Relaxed crystal structures

NaNb6Te8 (P-3), relaxed in r2SCAN:
{"group": "P-3", "cell": {"a": 10.742, "c": 3.708}, "sites": [["Na", "1a", 0, 0, 0], ["Nb", "6g", 0.1, 0.4892, 0.249], ["Te", "2d", "1/3", "2/3", 0.7496], ["Te", "6g", 0.0611, 0.7275, 0.2518]]}

HgNb6Te8 (P-3), relaxed in r2SCAN:
{"group": "P-3", "cell": {"a": 10.866, "c": 3.643}, "sites": [["Hg", "1a", 0, 0, 0], ["Nb", "6g", 0.1006, 0.4882, 0.2496], ["Te", "2d", "1/3", "2/3", 0.7498], ["Te", "6g", 0.0662, 0.7256, 0.2512]]}
